Relaxed point defects in Cd2ZnTe2Se (Cmc21)

Each is one defect in a periodic cell, named by the atoms that it adds and removes. Nearby atoms may have rearranged, and its site needn't be the most stable one. Unless it was free, the lattice is the bulk crystal's, which may come from another functional.

B in place of one Zn atom (BCd16Se8Te16Zn7, charge -3), loosely relaxed in HSE06:
48
Lattice="0 -7.6351 7.1929 0 -7.6351 -7.1929 13.3717 0 0" pbc="T T T"
Zn 6.648 -8.78 -3.783
Cd 4.627 -5.11 -3.721
Cd 8.957 -5.307 -3.647
Cd 11.219 -9.137 -3.452
Cd 1.93 -8.696 -3.519
Te 4.465 -10.04 -2.914
Te 11.401 -6.416 -2.88
Te 1.977 -5.751 -2.897
Te 8.67 -10.195 -2.781
Se 6.692 -6.54 -2.741
Se 0.059 -10.438 -2.555
Se 12.732 -3.222 -2.38
Zn 6.687 -6.587 -0.248
Cd 1.242 -14.015 -0.144
Zn 6.709 -14.037 -0.12
Cd 4.615 -10.192 -0.067
Cd 11.265 -6.289 -0.112
Cd 2.137 -6.043 -0.104
Zn 13.312 -2.739 -0.052
Cd 8.759 -2.471 -0.086
Cd 11.852 -14.038 0.007
Zn 0.151 -10.273 0.007
Cd 4.579 -2.407 0.02
Cd 8.849 -10.231 0.064
Te 2.261 -8.769 0.546
Te 4.444 -12.906 0.65
Te 8.993 -12.961 0.699
Te 8.745 -5.208 0.674
Te 11.286 -8.973 0.771
Te 4.673 -5.145 0.754
Te 2.068 -1.384 0.82
Se 6.722 -8.791 0.896
Te 11.182 -1.479 0.89
Se 6.7 -1.061 0.917
Se 13.351 -4.982 1.01
Se 0.189 -12.022 1.715
Cd 2.231 -9.466 3.376
Zn 6.794 -8.718 3.411
B 0.879 -11.289 3.507
Cd 8.743 -5.216 3.495
Zn 0.075 -5.066 3.503
Cd 11.339 -8.984 3.585
Cd 4.457 -5.208 3.598
Te 8.832 -10.153 4.282
Te 2.112 -6.593 4.27
Te 11.206 -6.276 4.319
Te 4.816 -10.083 4.399
Se 6.651 -6.503 4.519

B in place of one Zn atom (BCd16Se8Te16Zn7, charge -2, atomic moments summing to 0.5 μB), loosely relaxed in HSE06:
48
Lattice="0 -7.6351 7.1929 0 -7.6351 -7.1929 13.3717 0 0" pbc="T T T"
Zn 6.648 -8.786 -3.771
Cd 1.914 -8.761 -3.602
Cd 8.916 -5.28 -3.55
Cd 4.653 -5.111 -3.609
Cd 11.185 -9.13 -3.529
Te 4.445 -10.044 -2.939
Te 11.37 -6.43 -2.894
Te 1.973 -5.836 -2.937
Te 8.677 -10.204 -2.79
Se 6.686 -6.563 -2.676
Se 0.018 -10.42 -2.627
Se 12.772 -3.314 -2.514
Zn 6.696 -14.107 -0.162
Zn 6.689 -6.537 -0.177
Zn 13.309 -2.755 -0.17
Zn 0.097 -10.303 -0.107
Cd 4.605 -10.085 -0.111
Cd 11.254 -6.318 -0.123
Cd 2.077 -6.032 -0.11
Cd 1.905 -13.796 -0.042
Cd 8.823 -10.151 0.047
Cd 8.796 -2.459 -0.037
Cd 4.54 -2.4 0.06
Cd 11.569 -13.822 0.236
Te 2.185 -8.782 0.52
Te 4.542 -12.797 0.725
Te 8.777 -5.194 0.747
Te 2.014 -1.314 0.739
Te 8.84 -12.865 0.786
Te 11.299 -9.001 0.785
Te 4.614 -5.141 0.771
Te 11.253 -1.385 0.809
Se 6.701 -8.753 0.925
Se 6.691 -1.074 0.928
Se 13.315 -4.949 0.996
Se 0.208 -12.235 1.454
Cd 2.246 -9.705 3.218
B 0.918 -11.534 3.406
Zn 6.787 -8.719 3.441
Zn 0.079 -5.049 3.502
Cd 11.361 -8.982 3.606
Cd 8.826 -5.261 3.585
Cd 4.41 -5.225 3.622
Te 8.833 -10.13 4.327
Te 2.056 -6.602 4.322
Te 4.778 -10.059 4.425
Se 6.643 -6.494 4.519
Te 11.295 -6.299 4.476

Fe in place of one Cd atom (Cd15FeSe8Te16Zn8, atomic moments summing to 3.6 μB), relaxed in r2SCAN:
48
Lattice="0 -7.6351 7.1929 0 -7.6351 -7.1929 13.3717 0 0" pbc="T T T"
Zn 0.022 -4.931 -3.78
Cd 2.111 -8.974 -3.651
Zn 6.686 -8.737 -3.749
Cd 11.28 -8.975 -3.586
Cd 4.57 -5.181 -3.636
Cd 8.778 -5.165 -3.603
Te 4.59 -10.079 -2.83
Te 8.776 -10.082 -2.833
Te 2.092 -6.27 -2.814
Te 11.286 -6.248 -2.832
Se 6.673 -6.526 -2.659
Se 0.022 -10.329 -2.649
Zn 6.655 -14.19 -0.167
Zn 0.045 -10.376 -0.157
Zn 6.668 -6.539 -0.167
Zn 0.018 -2.695 -0.155
Fe 2.079 -13.879 0.025
Cd 11.291 -13.931 -0.005
Cd 4.563 -10.141 0.007
Cd 8.777 -10.108 0
Cd 2.103 -6.282 0.006
Cd 11.323 -6.292 0.01
Cd 8.77 -2.489 -0.011
Cd 4.55 -2.447 0.004
Te 4.486 -12.898 0.709
Te 8.789 -5.221 0.745
Te 2.062 -1.214 0.711
Te 8.759 -12.838 0.756
Te 2.094 -8.996 0.806
Te 11.304 -9.042 0.76
Te 4.585 -5.173 0.791
Te 11.271 -1.388 0.772
Se 0.112 -12.632 0.909
Se 6.663 -8.752 0.936
Se 0.036 -4.897 0.984
Se 6.677 -1.117 0.952
Zn 6.687 -8.731 3.427
Zn 0.034 -4.907 3.477
Cd 11.294 -8.983 3.599
Cd 2.108 -8.949 3.644
Cd 4.562 -5.179 3.622
Cd 8.776 -5.167 3.577
Te 4.609 -10.096 4.356
Te 8.779 -10.074 4.35
Te 11.285 -6.252 4.351
Se 0.012 -10.362 4.539
Se 6.682 -6.532 4.537
Te 2.093 -6.253 4.526

Fe in place of one Cd atom (Cd15FeSe8Te16Zn8, charge +2, atomic moments summing to 3.7 μB), relaxed in r2SCAN:
48
Lattice="0 -7.6351 7.1929 0 -7.6351 -7.1929 13.3717 0 0" pbc="T T T"
Zn 6.687 -8.74 -3.751
Zn 0.043 -4.951 -3.776
Cd 2.109 -8.958 -3.617
Cd 11.274 -8.981 -3.577
Cd 4.571 -5.187 -3.616
Cd 8.776 -5.17 -3.593
Te 4.579 -10.081 -2.833
Te 8.77 -10.076 -2.832
Te 2.102 -6.26 -2.795
Te 11.295 -6.242 -2.844
Se 0.026 -10.329 -2.654
Se 6.667 -6.529 -2.657
Zn 6.673 -14.202 -0.184
Zn 0.057 -10.354 -0.172
Zn 6.666 -6.53 -0.172
Zn 13.344 -2.687 -0.17
Fe 2.087 -13.9 0.007
Cd 11.266 -13.945 -0.016
Cd 4.542 -10.093 -0.005
Cd 8.773 -10.094 -0.006
Cd 2.102 -6.275 0.018
Cd 11.331 -6.289 0.002
Cd 4.589 -2.458 -0.005
Cd 8.762 -2.493 -0.016
Te 4.442 -12.915 0.704
Te 8.796 -5.227 0.741
Te 2.088 -1.181 0.701
Te 8.749 -12.828 0.765
Te 11.311 -9.053 0.754
Te 2.091 -8.983 0.832
Te 4.577 -5.176 0.808
Te 11.263 -1.388 0.784
Se 0.16 -12.651 0.876
Se 6.656 -8.751 0.931
Se 0.049 -4.876 0.984
Se 6.68 -1.108 0.956
Zn 6.69 -8.74 3.412
Zn 13.367 -4.895 3.462
Cd 11.29 -8.997 3.586
Cd 4.595 -5.181 3.629
Cd 8.778 -5.165 3.567
Cd 2.108 -8.992 3.658
Te 4.609 -10.096 4.356
Te 8.778 -10.066 4.35
Te 11.285 -6.258 4.352
Se 0.006 -10.37 4.545
Se 6.689 -6.543 4.541
Te 2.09 -6.255 4.568

Fe in place of one Cd atom (Cd15FeSe8Te16Zn8, charge +4, atomic moments summing to 3.7 μB), relaxed in r2SCAN:
48
Lattice="0 -7.6351 7.1929 0 -7.6351 -7.1929 13.3717 0 0" pbc="T T T"
Zn 6.693 -8.737 -3.751
Zn 0.057 -4.952 -3.787
Cd 2.123 -8.953 -3.611
Cd 11.292 -8.989 -3.594
Cd 4.58 -5.176 -3.613
Cd 8.787 -5.169 -3.583
Te 4.596 -10.085 -2.832
Te 8.785 -10.066 -2.816
Te 2.11 -6.255 -2.783
Te 11.307 -6.249 -2.848
Se 0.039 -10.338 -2.664
Se 6.672 -6.529 -2.652
Zn 6.668 -14.201 -0.178
Zn 0.063 -10.371 -0.193
Zn 6.637 -6.535 -0.177
Zn 13.34 -2.691 -0.184
Fe 2.088 -13.9 0.005
Cd 11.27 -13.936 -0.023
Cd 4.536 -10.1 -0.004
Cd 8.759 -10.105 0.002
Cd 2.088 -6.271 0.022
Cd 11.313 -6.295 -0.002
Cd 8.752 -2.492 -0.003
Cd 4.589 -2.448 -0.002
Te 4.439 -12.918 0.708
Te 11.322 -9.068 0.74
Te 2.085 -1.176 0.71
Te 8.755 -12.835 0.779
Te 2.085 -8.978 0.833
Te 4.575 -5.168 0.812
Te 8.779 -5.226 0.758
Te 11.265 -1.387 0.775
Se 0.166 -12.653 0.877
Se 6.656 -8.747 0.933
Se 0.031 -4.878 0.975
Se 6.681 -1.1 0.967
Zn 6.692 -8.727 3.402
Zn 13.342 -4.893 3.437
Cd 11.295 -9.01 3.565
Cd 4.592 -5.192 3.633
Cd 8.773 -5.159 3.578
Cd 2.107 -8.984 3.654
Te 11.283 -6.268 4.347
Te 4.617 -10.088 4.364
Te 8.774 -10.058 4.364
Se 0.007 -10.376 4.539
Se 6.691 -6.54 4.553
Te 2.08 -6.248 4.571

Fe in place of one Cd atom (Cd15FeSe8Te16Zn8, charge -2, atomic moments summing to 2.3 μB), loosely relaxed in r2SCAN:
48
Lattice="0 -7.6351 7.1929 0 -7.6351 -7.1929 13.3717 0 0" pbc="T T T"
Zn 6.688 -8.75 -3.757
Zn 0.057 -4.91 -3.821
Cd 2.108 -8.988 -3.681
Cd 4.592 -5.174 -3.68
Cd 11.302 -8.978 -3.59
Cd 8.788 -5.173 -3.615
Te 4.602 -10.086 -2.827
Te 8.791 -10.079 -2.817
Te 2.1 -6.27 -2.814
Te 11.31 -6.234 -2.834
Se 6.688 -6.539 -2.656
Se 0.022 -10.349 -2.646
Zn 6.665 -6.543 -0.165
Zn 6.579 -14.147 -0.129
Zn 0.044 -10.416 -0.145
Zn 0.065 -2.664 -0.137
Fe 2.053 -13.905 -0.013
Cd 11.335 -13.894 0.046
Cd 4.579 -10.208 0.031
Cd 8.772 -10.11 0.03
Cd 2.097 -6.292 0
Cd 11.321 -6.285 0.019
Cd 8.763 -2.477 0.024
Cd 4.49 -2.421 0.03
Te 4.397 -12.928 0.703
Te 8.75 -12.851 0.732
Te 8.78 -5.222 0.748
Te 2.053 -1.165 0.697
Te 2.098 -9.004 0.773
Te 11.302 -9.036 0.754
Te 4.587 -5.171 0.759
Te 11.271 -1.379 0.755
Se 0.161 -12.638 0.891
Se 6.657 -8.748 0.945
Se 6.663 -1.108 0.948
Se 0.033 -4.889 0.968
Zn 6.678 -8.736 3.447
Zn 0.059 -4.935 3.465
Cd 11.306 -8.984 3.611
Cd 2.107 -8.905 3.618
Cd 4.532 -5.194 3.603
Cd 8.783 -5.181 3.602
Te 4.602 -10.094 4.367
Te 8.784 -10.077 4.372
Te 11.293 -6.255 4.376
Se 0.031 -10.358 4.542
Se 6.674 -6.532 4.548
Te 2.082 -6.24 4.526

Fe in place of one Cd atom (Cd15FeSe8Te16Zn8, charge -1, atomic moments summing to 2.8 μB), relaxed in r2SCAN:
48
Lattice="0 -7.6351 7.1929 0 -7.6351 -7.1929 13.3717 0 0" pbc="T T T"
Zn 6.68 -8.736 -3.755
Zn 0.033 -4.903 -3.832
Cd 2.104 -8.983 -3.669
Cd 4.584 -5.172 -3.677
Cd 11.292 -8.98 -3.594
Cd 8.784 -5.175 -3.609
Te 4.594 -10.081 -2.827
Te 8.779 -10.079 -2.829
Te 2.09 -6.263 -2.829
Te 11.301 -6.244 -2.84
Se 6.68 -6.527 -2.654
Se 0.016 -10.341 -2.649
Zn 6.669 -6.541 -0.163
Zn 6.609 -14.155 -0.145
Zn 0.046 -10.404 -0.148
Zn 0.067 -2.696 -0.138
Fe 2.077 -13.909 0.031
Cd 11.338 -13.902 0.022
Cd 4.571 -10.185 0.023
Cd 8.779 -10.114 0.013
Cd 2.107 -6.286 -0.014
Cd 11.318 -6.29 0.004
Cd 8.77 -2.471 -0.002
Cd 4.509 -2.434 0.015
Te 4.444 -12.91 0.716
Te 2.067 -1.203 0.716
Te 8.766 -12.848 0.751
Te 2.098 -8.995 0.79
Te 11.302 -9.033 0.764
Te 4.592 -5.176 0.78
Te 8.785 -5.211 0.753
Te 11.281 -1.385 0.764
Se 0.145 -12.628 0.888
Se 6.667 -8.752 0.943
Se 6.671 -1.111 0.948
Se 0.032 -4.913 0.977
Zn 6.677 -8.733 3.441
Zn 0.061 -4.939 3.478
Cd 11.301 -8.98 3.609
Cd 2.098 -8.904 3.63
Cd 4.513 -5.195 3.621
Cd 8.773 -5.176 3.591
Te 4.598 -10.094 4.357
Te 8.78 -10.079 4.352
Te 11.279 -6.253 4.363
Se 0.019 -10.359 4.543
Se 6.67 -6.527 4.541
Te 2.077 -6.249 4.552

Fe in place of one Cd atom (Cd15FeSe8Te16Zn8, charge +1, atomic moments summing to 4.4 μB), relaxed in r2SCAN:
48
Lattice="0 -7.6351 7.1929 0 -7.6351 -7.1929 13.3717 0 0" pbc="T T T"
Zn 0.036 -4.941 -3.772
Zn 6.688 -8.737 -3.745
Cd 2.11 -8.96 -3.615
Cd 11.271 -8.972 -3.577
Cd 4.571 -5.183 -3.611
Cd 8.778 -5.162 -3.592
Te 4.584 -10.085 -2.835
Te 8.772 -10.079 -2.832
Te 2.097 -6.265 -2.806
Te 11.296 -6.244 -2.844
Se 0.024 -10.328 -2.654
Se 6.67 -6.527 -2.659
Zn 6.681 -14.207 -0.176
Zn 0.052 -10.36 -0.168
Zn 6.668 -6.541 -0.169
Zn 13.356 -2.686 -0.16
Fe 2.085 -13.903 0.001
Cd 11.264 -13.946 -0.016
Cd 4.545 -10.106 -0.004
Cd 8.777 -10.096 -0.004
Cd 2.102 -6.276 0.009
Cd 11.328 -6.288 0.003
Cd 4.593 -2.462 -0.007
Cd 8.77 -2.497 -0.015
Te 4.443 -12.918 0.702
Te 8.788 -5.227 0.742
Te 2.087 -1.188 0.697
Te 8.749 -12.825 0.764
Te 2.086 -8.983 0.82
Te 11.313 -9.046 0.757
Te 4.578 -5.176 0.801
Te 11.267 -1.382 0.783
Se 0.156 -12.652 0.88
Se 6.653 -8.757 0.934
Se 0.047 -4.88 0.984
Se 6.681 -1.113 0.958
Zn 6.689 -8.733 3.421
Zn 13.36 -4.893 3.467
Cd 2.108 -8.991 3.648
Cd 11.286 -8.99 3.595
Cd 4.599 -5.174 3.625
Cd 8.777 -5.157 3.57
Te 8.775 -10.072 4.349
Te 4.61 -10.096 4.353
Te 11.283 -6.259 4.351
Se 0.009 -10.364 4.545
Se 6.69 -6.537 4.542
Te 2.086 -6.255 4.561

Fe in place of one Cd atom (Cd15FeSe8Te16Zn8, charge +3, atomic moments summing to 3 μB), relaxed in r2SCAN:
48
Lattice="0 -7.6351 7.1929 0 -7.6351 -7.1929 13.3717 0 0" pbc="T T T"
Zn 0.044 -4.949 -3.786
Zn 6.682 -8.739 -3.745
Cd 2.109 -8.952 -3.626
Cd 11.266 -8.977 -3.589
Cd 4.563 -5.187 -3.616
Cd 8.766 -5.166 -3.59
Te 11.297 -6.24 -2.853
Te 4.582 -10.084 -2.83
Te 8.773 -10.081 -2.822
Te 2.097 -6.264 -2.784
Se 0.026 -10.327 -2.666
Se 6.665 -6.534 -2.652
Zn 6.69 -14.236 -0.189
Zn 0.061 -10.369 -0.192
Zn 6.654 -6.547 -0.169
Zn 13.334 -2.697 -0.188
Fe 2.09 -13.908 0.005
Cd 11.264 -13.944 -0.025
Cd 4.536 -10.107 -0.005
Cd 8.769 -10.11 0.001
Cd 2.098 -6.286 0.027
Cd 11.328 -6.291 -0.012
Cd 4.586 -2.469 -0.006
Cd 8.763 -2.508 -0.004
Te 4.451 -12.933 0.697
Te 11.319 -9.057 0.736
Te 8.789 -5.24 0.748
Te 2.081 -1.187 0.697
Te 8.75 -12.84 0.771
Te 2.083 -8.993 0.837
Te 4.577 -5.182 0.811
Te 11.265 -1.387 0.774
Se 0.17 -12.661 0.873
Se 6.651 -8.762 0.935
Se 0.042 -4.877 0.979
Se 6.678 -1.127 0.966
Zn 6.684 -8.738 3.412
Zn 13.319 -4.881 3.448
Cd 11.281 -9.002 3.567
Cd 4.586 -5.181 3.632
Cd 8.764 -5.159 3.569
Cd 2.104 -8.982 3.661
Te 11.275 -6.269 4.346
Te 4.612 -10.098 4.358
Te 8.776 -10.072 4.366
Se 0.003 -10.371 4.534
Se 6.687 -6.549 4.541
Te 2.071 -6.249 4.571

Fe in place of one Cd atom (Cd15FeSe8Te16Zn8, charge +1, atomic moments summing to 4.4 μB), relaxed in HSE06:
48
Lattice="0 -7.6351 7.1929 0 -7.6351 -7.1929 13.3717 0 0" pbc="T T T"
Zn 6.691 -8.772 -3.773
Zn 0.017 -4.973 -3.784
Cd 2.113 -8.971 -3.604
Cd 11.264 -8.986 -3.573
Cd 4.566 -5.192 -3.594
Cd 8.785 -5.172 -3.584
Te 4.574 -10.095 -2.824
Te 8.782 -10.096 -2.828
Te 2.095 -6.276 -2.806
Te 11.284 -6.265 -2.827
Se 0.022 -10.338 -2.671
Se 6.673 -6.54 -2.679
Zn 6.694 -14.156 -0.19
Zn 0.027 -10.309 -0.187
Zn 6.677 -6.501 -0.184
Zn 13.353 -2.665 -0.188
Fe 2.084 -13.89 0.011
Cd 11.254 -13.942 -0.013
Cd 4.541 -10.086 0.003
Cd 8.785 -10.083 0.001
Cd 2.107 -6.266 0.018
Cd 11.321 -6.283 0.01
Cd 8.779 -2.485 -0.005
Cd 4.598 -2.45 -0.001
Te 4.443 -12.897 0.715
Te 2.098 -1.18 0.704
Te 8.77 -12.805 0.774
Te 2.087 -8.974 0.825
Te 11.292 -9.02 0.771
Te 4.575 -5.158 0.811
Te 8.804 -5.209 0.755
Te 11.264 -1.371 0.787
Se 0.145 -12.634 0.863
Se 6.657 -8.745 0.922
Se 6.686 -1.093 0.932
Se 0.04 -4.878 0.969
Zn 6.694 -8.783 3.409
Zn 13.356 -4.928 3.455
Cd 11.277 -9.001 3.597
Cd 4.603 -5.181 3.639
Cd 8.785 -5.171 3.582
Cd 2.112 -9.011 3.654
Te 4.596 -10.111 4.369
Te 8.794 -10.092 4.364
Te 11.275 -6.28 4.363
Se 0.004 -10.372 4.523
Se 6.694 -6.557 4.525
Te 2.099 -6.277 4.564

Fe in place of one Cd atom (Cd15FeSe8Te16Zn8, atomic moments summing to 3.7 μB), relaxed in HSE06:
48
Lattice="0 -7.6351 7.1929 0 -7.6351 -7.1929 13.3717 0 0" pbc="T T T"
Zn 6.687 -8.775 -3.779
Zn 0.011 -4.963 -3.789
Cd 2.112 -8.989 -3.637
Cd 11.278 -8.991 -3.583
Cd 4.57 -5.186 -3.619
Cd 8.787 -5.176 -3.594
Te 4.583 -10.092 -2.817
Te 8.788 -10.094 -2.828
Te 2.095 -6.281 -2.811
Te 11.28 -6.27 -2.817
Se 0.017 -10.347 -2.66
Se 6.678 -6.541 -2.679
Zn 6.68 -14.137 -0.18
Zn 0.021 -10.326 -0.169
Zn 6.681 -6.499 -0.185
Zn 0.007 -2.665 -0.175
Fe 2.073 -13.87 0.027
Cd 11.285 -13.927 0.003
Cd 4.564 -10.12 0.018
Cd 8.786 -10.093 0.005
Cd 2.111 -6.276 0.015
Cd 11.313 -6.286 0.018
Cd 8.777 -2.474 -0.002
Cd 4.55 -2.434 0.014
Te 4.503 -12.868 0.731
Te 2.076 -1.233 0.723
Te 8.792 -12.816 0.766
Te 2.097 -8.986 0.811
Te 11.283 -9.013 0.777
Te 4.588 -5.16 0.794
Te 8.801 -5.198 0.761
Te 11.259 -1.37 0.779
Se 0.081 -12.605 0.9
Se 6.673 -8.736 0.924
Se 6.681 -1.097 0.925
Se 0.027 -4.895 0.95
Zn 6.686 -8.781 3.415
Zn 0.012 -4.941 3.444
Cd 2.112 -8.971 3.647
Cd 11.29 -8.998 3.606
Cd 4.563 -5.188 3.63
Cd 8.787 -5.179 3.592
Te 4.591 -10.11 4.376
Te 8.796 -10.091 4.36
Te 11.278 -6.278 4.371
Se 0.011 -10.371 4.527
Se 6.688 -6.551 4.521
Te 2.084 -6.271 4.496

Fe in place of one Cd atom (Cd15FeSe8Te16Zn8, charge -1, atomic moments summing to 2.8 μB), relaxed in HSE06:
48
Lattice="0 -7.6351 7.1929 0 -7.6351 -7.1929 13.3717 0 0" pbc="T T T"
Zn 6.682 -8.78 -3.779
Zn 0.013 -4.953 -3.816
Cd 2.104 -9 -3.66
Cd 4.584 -5.176 -3.662
Cd 11.291 -8.996 -3.59
Cd 8.792 -5.183 -3.6
Te 4.585 -10.096 -2.81
Te 8.795 -10.093 -2.823
Te 2.102 -6.281 -2.825
Te 11.278 -6.275 -2.818
Se 6.686 -6.544 -2.675
Se 0.011 -10.358 -2.649
Zn 6.644 -14.116 -0.169
Zn 6.683 -6.499 -0.183
Zn 0.043 -2.66 -0.166
Zn 0.016 -10.363 -0.142
Fe 2.072 -13.894 0.037
Cd 11.34 -13.893 0.031
Cd 4.575 -10.172 0.037
Cd 8.789 -10.1 0.017
Cd 2.115 -6.279 -0.003
Cd 11.305 -6.284 0.011
Cd 8.779 -2.455 0.005
Cd 4.507 -2.423 0.027
Te 4.473 -12.898 0.723
Te 2.072 -1.216 0.719
Te 8.8 -12.827 0.76
Te 2.105 -8.99 0.79
Te 11.276 -9.003 0.783
Te 4.597 -5.162 0.785
Te 8.8 -5.185 0.765
Te 11.264 -1.362 0.773
Se 0.109 -12.601 0.905
Se 6.678 -8.735 0.925
Se 0.018 -4.905 0.934
Se 6.677 -1.097 0.926
Zn 6.677 -8.776 3.42
Zn 0.045 -4.965 3.434
Cd 11.298 -8.991 3.616
Cd 2.103 -8.918 3.632
Cd 4.51 -5.202 3.626
Cd 8.781 -5.183 3.602
Te 4.583 -10.102 4.378
Te 8.794 -10.092 4.363
Te 11.275 -6.268 4.378
Se 0.017 -10.369 4.524
Se 6.674 -6.542 4.517
Te 2.072 -6.259 4.532

Fe in place of one Cd atom (Cd15FeSe8Te16Zn8, charge +2, atomic moments summing to 3.7 μB), loosely relaxed in HSE06:
48
Lattice="0 -7.6351 7.1929 0 -7.6351 -7.1929 13.3717 0 0" pbc="T T T"
Zn 6.691 -8.778 -3.78
Zn 0.026 -4.988 -3.779
Cd 2.118 -8.97 -3.601
Cd 11.268 -8.995 -3.575
Cd 4.564 -5.199 -3.597
Cd 8.782 -5.184 -3.586
Te 4.576 -10.095 -2.827
Te 8.782 -10.091 -2.824
Te 2.104 -6.275 -2.789
Te 11.276 -6.264 -2.826
Se 0.023 -10.335 -2.672
Se 6.671 -6.543 -2.674
Zn 6.685 -14.151 -0.194
Zn 0.032 -10.3 -0.19
Zn 6.67 -6.489 -0.184
Zn 13.345 -2.668 -0.191
Fe 2.081 -13.885 0.01
Cd 11.259 -13.943 -0.011
Cd 4.535 -10.069 -0.002
Cd 8.779 -10.08 -0.003
Cd 2.112 -6.263 0.023
Cd 11.323 -6.279 0.012
Cd 8.772 -2.481 -0.008
Cd 4.595 -2.448 -0.001
Te 4.445 -12.885 0.72
Te 2.098 -1.183 0.715
Te 8.771 -12.807 0.777
Te 2.091 -8.966 0.837
Te 11.288 -9.027 0.769
Te 4.573 -5.156 0.819
Te 8.807 -5.209 0.756
Te 11.259 -1.38 0.792
Se 0.144 -12.629 0.869
Se 6.661 -8.74 0.916
Se 6.688 -1.094 0.93
Se 0.046 -4.879 0.969
Zn 6.694 -8.786 3.399
Zn 13.353 -4.929 3.448
Cd 11.284 -9.01 3.592
Cd 4.602 -5.19 3.636
Cd 8.783 -5.177 3.575
Cd 2.117 -9.013 3.658
Te 4.602 -10.115 4.368
Te 8.792 -10.087 4.363
Te 11.268 -6.278 4.364
Se 0.005 -10.377 4.526
Se 6.695 -6.558 4.526
Te 2.101 -6.274 4.551

Mn in place of one Zn atom (Cd16MnSe8Te16Zn7, charge +3, atomic moments summing to 3.8 μB), loosely relaxed in r2SCAN:
48
Lattice="0 -7.6351 7.1929 0 -7.6351 -7.1929 13.3717 0 0" pbc="T T T"
Zn 6.681 -8.725 -3.777
Mn 13.362 -4.892 -3.789
Cd 2.092 -9.01 -3.604
Cd 11.265 -9.007 -3.603
Cd 4.61 -5.146 -3.614
Cd 8.741 -5.141 -3.604
Te 4.607 -10.07 -2.833
Te 8.77 -10.064 -2.815
Te 2.099 -6.274 -2.798
Te 11.263 -6.268 -2.799
Se 13.369 -10.355 -2.664
Se 6.683 -6.538 -2.644
Zn 6.69 -14.168 -0.182
Zn 0 -10.342 -0.201
Zn 6.692 -6.536 -0.17
Zn 13.37 -2.719 -0.117
Cd 2.119 -13.943 -0.023
Cd 11.265 -13.927 -0.022
Cd 4.605 -10.103 -0.007
Cd 8.774 -10.111 0.009
Cd 2.093 -6.295 0.046
Cd 11.268 -6.291 0.041
Cd 4.605 -2.469 0.002
Cd 8.774 -2.469 0.011
Te 4.601 -12.834 0.762
Te 8.78 -12.84 0.775
Te 2.089 -9.036 0.765
Te 11.286 -9.028 0.767
Te 4.599 -5.201 0.76
Te 8.77 -5.197 0.775
Te 2.099 -1.389 0.773
Te 11.279 -1.373 0.774
Se 0.014 -12.56 0.911
Se 6.684 -8.733 0.949
Se 6.684 -1.092 0.947
Se 13.367 -4.924 0.963
Zn 6.68 -8.719 3.42
Zn 13.363 -4.924 3.429
Cd 2.094 -8.99 3.585
Cd 11.249 -8.975 3.588
Cd 4.576 -5.171 3.588
Cd 8.769 -5.158 3.598
Te 4.6 -10.066 4.37
Te 8.767 -10.069 4.381
Te 2.084 -6.271 4.357
Te 11.279 -6.252 4.359
Se 6.683 -6.527 4.542
Se 13.359 -10.35 4.585

Mn in place of one Zn atom (Cd16MnSe8Te16Zn7, charge +1, atomic moments summing to 3.8 μB), loosely relaxed in r2SCAN:
48
Lattice="0 -7.6351 7.1929 0 -7.6351 -7.1929 13.3717 0 0" pbc="T T T"
Zn 6.686 -8.739 -3.763
Mn 13.366 -4.892 -3.789
Cd 2.109 -8.999 -3.604
Cd 11.265 -8.995 -3.596
Cd 4.621 -5.166 -3.597
Cd 8.746 -5.162 -3.602
Te 4.599 -10.079 -2.824
Te 8.773 -10.075 -2.824
Te 2.133 -6.268 -2.815
Te 11.231 -6.262 -2.8
Se 0 -10.346 -2.669
Se 6.686 -6.547 -2.638
Zn 6.682 -14.169 -0.167
Zn 13.368 -10.334 -0.195
Zn 6.681 -6.537 -0.157
Zn 13.369 -2.711 -0.107
Cd 2.114 -13.927 -0.029
Cd 11.254 -13.925 -0.018
Cd 4.597 -10.108 0.004
Cd 8.77 -10.106 0.004
Cd 2.101 -6.288 0.015
Cd 11.259 -6.288 0.032
Cd 4.599 -2.476 0.007
Cd 8.769 -2.47 0.004
Te 4.596 -12.832 0.771
Te 8.77 -12.83 0.766
Te 2.086 -9.021 0.76
Te 11.281 -9.023 0.768
Te 4.595 -5.199 0.773
Te 8.766 -5.192 0.77
Te 2.098 -1.373 0.77
Te 11.271 -1.374 0.778
Se 0.002 -12.562 0.889
Se 6.683 -1.097 0.949
Se 6.683 -8.736 0.951
Se 13.37 -4.927 0.951
Zn 6.686 -8.728 3.43
Zn 0 -4.925 3.425
Cd 2.102 -8.996 3.586
Cd 11.259 -8.985 3.595
Cd 4.591 -5.173 3.595
Cd 8.778 -5.169 3.594
Te 2.088 -6.266 4.344
Te 4.599 -10.074 4.369
Te 8.767 -10.074 4.367
Te 11.28 -6.259 4.354
Se 6.685 -6.53 4.547
Se 13.364 -10.331 4.592
